Relaxed structures: In0.5Al0.3125Ga0.1875As/In0.9375Al0.0625As0.9375Sb0.0625 on InP(001)

Each layer is strained to the substrate's lattice, and an alloy is one quasirandom cell.

Bulk In0.9375Al0.0625As0.9375Sb0.0625, strained in its (001) plane (In0.9375Al0.0625As0.9375Sb0.0625), relaxed in r2SCAN+rVV10:
{"group": "Pm", "cell": {"a": 8.323, "b": 8.323, "c": 12.612, "beta": 90.0}, "sites": [["Al", "1b", 0.4996, 0.5, 0.5618], ["As", "1a", 0.25, 0, 0.4375], ["As", "1a", 0.2513, 0, 0.9353], ["As", "1a", 0.7487, 0, 0.9347], ["As", "1a", 0.7501, 0, 0.4376], ["As", "1b", 0.2503, 0.5, 0.9377], ["As", "1b", 0.2617, 0.5, 0.4448], ["As", "1b", 0.7379, 0.5, 0.445], ["As", "2c", 0.0015, 0.2482, 0.1917], ["As", "2c", 0.0029, 0.2484, 0.6855], ["As", "2c", 0.4971, 0.2608, 0.6779], ["As", "2c", 0.4985, 0.2471, 0.1899], ["In", "1a", 0.0015, 0, 0.5608], ["In", "1a", 0.4986, 0, 0.5611], ["In", "1a", 0.5001, 0, 0.0615], ["In", "1a", 0, 0, 0.0618], ["In", "1b", 0.0104, 0.5, 0.0698], ["In", "1b", 0.49, 0.5, 0.0695], ["In", "1b", 0.9998, 0.5, 0.562], ["In", "2c", 0.2518, 0.2513, 0.3166], ["In", "2c", 0.253, 0.2519, 0.8108], ["In", "2c", 0.747, 0.2421, 0.8033], ["In", "2c", 0.7482, 0.2528, 0.3152], ["Sb", "1b", 0.7501, 0.5, 0.9375]]}

A superlattice of the two layers (10 Al, 47 As, 5 Ga, 33 In and 1 Sb atoms), relaxed in r2SCAN:
96
Lattice="8.3226 0 0 0 8.3226 0 0 0 36.4663" pbc="T T T"
Al 0.018 4.191 0.745
Al 4.145 4.177 0.714
Al 4.144 8.3 0.739
In 0.022 8.29 0.79
As 2.092 4.157 2.136
As 6.233 4.246 2.061
As 6.122 8.231 2.188
As 2.207 0 2.263
Al 2.118 2.113 3.584
In 6.2 2.115 3.617
Ga 2.119 6.203 3.571
Ga 6.199 6.2 3.568
As 8.322 6.235 4.876
As 0.116 2.077 4.993
As 4.158 6.131 5.002
As 4.035 2.187 5.117
In 0.04 4.196 6.525
Al 4.128 4.194 6.528
In 0.043 8.278 6.525
In 4.126 8.284 6.532
As 6.136 4.165 7.93
As 2.195 4.27 8.049
As 6.247 0.005 8.053
As 2.084 8.216 8.173
In 2.119 2.12 9.581
In 6.2 2.126 9.577
Ga 2.121 6.202 9.576
In 6.205 6.206 9.572
As 0.107 6.121 10.985
As 8.321 2.204 11.107
As 4.054 6.235 11.116
As 4.159 2.084 11.237
Al 0.039 4.204 12.518
Al 4.126 4.196 12.538
In 0.041 8.286 12.478
Al 4.121 8.286 12.527
As 6.249 4.281 13.833
As 6.156 8.213 13.898
As 2.167 0.005 14.027
As 2.077 4.163 13.961
In 6.231 2.1 15.325
Ga 6.226 6.233 15.344
Al 2.09 2.096 15.375
Ga 2.094 6.233 15.368
As 4.167 6.229 16.734
As 8.316 6.256 16.718
As 0.089 2.07 16.796
As 4.07 2.1 16.81
In 0.016 4.185 18.335
In 4.148 8.304 18.342
In 4.149 4.188 18.37
In 0.015 8.301 18.382
As 2.076 4.187 19.945
As 6.248 4.169 19.912
As 6.219 8.316 19.94
As 2.105 8.3 19.973
In 2.116 2.098 21.511
In 6.207 2.097 21.505
In 6.217 6.226 21.529
In 2.105 6.227 21.568
As 8.321 2.081 23.027
As 8.312 6.244 23.09
As 4.163 2.18 23.165
As 4.171 6.139 23.189
In 8.319 0.03 24.626
In 8.319 4.133 24.63
In 4.163 0.004 24.657
Al 4.163 4.153 24.656
As 2.167 4.132 26.119
As 6.153 4.131 26.123
As 2.062 0.026 26.215
As 6.259 0.028 26.219
In 2.017 6.216 27.708
In 6.304 6.216 27.709
In 2.097 2.104 27.808
In 6.223 2.104 27.809
As 4.162 2.076 29.419
As 8.32 2.1 29.381
As 8.321 6.221 29.375
Sb 4.161 6.251 29.423
In 8.318 0.001 30.965
In 8.318 4.159 30.998
In 4.163 0.092 31.114
In 4.164 4.073 31.084
As 2.039 0.031 32.629
As 6.282 0.021 32.642
As 2.064 4.13 32.613
As 6.256 4.14 32.627
In 2.069 2.091 34.246
In 6.25 2.09 34.247
In 2.096 6.232 34.16
In 6.224 6.232 34.199
As 0.018 6.148 35.744
As 8.321 2.171 35.834
As 4.14 6.249 35.811
As 4.16 2.069 35.857
